Relaxed structures: R-3m NaYS2(10-14) on R-3m NaHoS2(10-14)

1 cell of NaYS2(10-14) on 1 of NaHoS2(10-14), with [1-210] along [1-210]; the film is strained by −0.3% and −0.7% in the plane and +0.4% along its normal. The learned potential PET-MAD placed the film on the substrate, for up to three pairs of terminations. DFT then relaxed up to 6 Å on each side of the interface, with the rest of the substrate held and the rest of the film rigid, and the same atoms of each slab alone.

The interface (7 Ho, 14 Na, 28 S and 7 Y atoms), relaxed in r2SCAN+rVV10:
56
Lattice="3.9324 0 0 0 7.9703 0 0 0 50.4" pbc="T T F"
S 1.969 6.377 6.758
Na 0.003 4.295 6.886
Ho 0.002 0.184 7.05
S 1.967 2.114 6.965
S 0 0.345 9.695
Ho 1.966 2.267 9.697
Na 1.965 6.213 9.686
S 3.931 4.143 9.787
Na 0 0.209 12.536
S 1.966 2.31 12.46
Ho 0 4.194 12.536
S 1.966 6.079 12.611
Na 1.966 2.15 15.335
S 0 4.25 15.259
Ho 1.966 6.135 15.335
S 0 0.049 15.41
Ho 0 0.105 18.133
Na 0 4.09 18.133
S 1.966 6.191 18.058
S 1.966 1.989 18.209
S 0.003 0.174 20.861
Ho 1.97 2.057 20.941
Na 1.97 6.042 20.942
S 0.004 3.938 21.021
S 1.972 2.122 23.67
Na 0.006 0.023 23.751
Ho 0.006 4.004 23.75
S 1.973 5.888 23.824
S 0.009 4.059 26.481
Na 1.974 1.975 26.567
Y 1.975 5.956 26.567
S 0.009 7.854 26.645
S 1.977 6.015 29.312
Na 0.01 3.928 29.389
Y 0.011 7.914 29.39
S 1.977 1.839 29.465
S 0.012 0.006 32.136
Y 1.978 1.896 32.211
Na 1.978 5.881 32.212
S 0.011 3.787 32.288
S 1.978 1.962 34.96
Y 0.011 3.851 35.035
Na 0.011 7.836 35.036
S 1.977 5.742 35.112
S 0.012 3.917 37.784
Na 1.978 1.822 37.86
Y 1.978 5.807 37.859
S 0.011 7.698 37.936
S 1.978 5.855 40.604
S 1.977 1.684 40.704
Na 0.011 3.785 40.707
Y 0.012 7.732 40.698
Y 1.979 1.844 43.347
S 0.013 7.882 43.431
Na 1.981 5.701 43.511
S 0.014 3.615 43.637

The strained slab of R-3m NaYS2(10-14) alone (7 Na, 14 S and 7 Y atoms), relaxed in r2SCAN+rVV10:
28
Lattice="3.9324 0 0 0 7.9703 0 0 0 30.24" pbc="T T F"
S 0.018 4.081 6.52
Na 1.984 2.006 6.645
S 0.018 7.785 6.72
Y 1.981 5.856 6.807
Na 0.013 3.92 9.447
S 1.98 1.847 9.549
S 1.979 6.021 9.451
Y 0.013 7.942 9.454
S 0.016 0.006 12.219
Y 1.981 1.896 12.294
Na 1.981 5.881 12.295
S 0.014 3.787 12.372
S 1.982 1.962 15.043
Y 0.015 3.851 15.118
Na 0.015 7.837 15.119
S 1.98 5.742 15.195
Na 1.981 1.822 17.943
S 0.016 3.917 17.867
Y 1.981 5.807 17.942
S 0.014 7.698 18.019
S 1.982 5.855 20.687
S 1.981 1.684 20.788
Na 0.014 3.785 20.79
Y 0.016 7.732 20.782
Y 1.983 1.844 23.43
S 0.017 7.883 23.514
Na 1.985 5.701 23.595
S 0.017 3.615 23.72
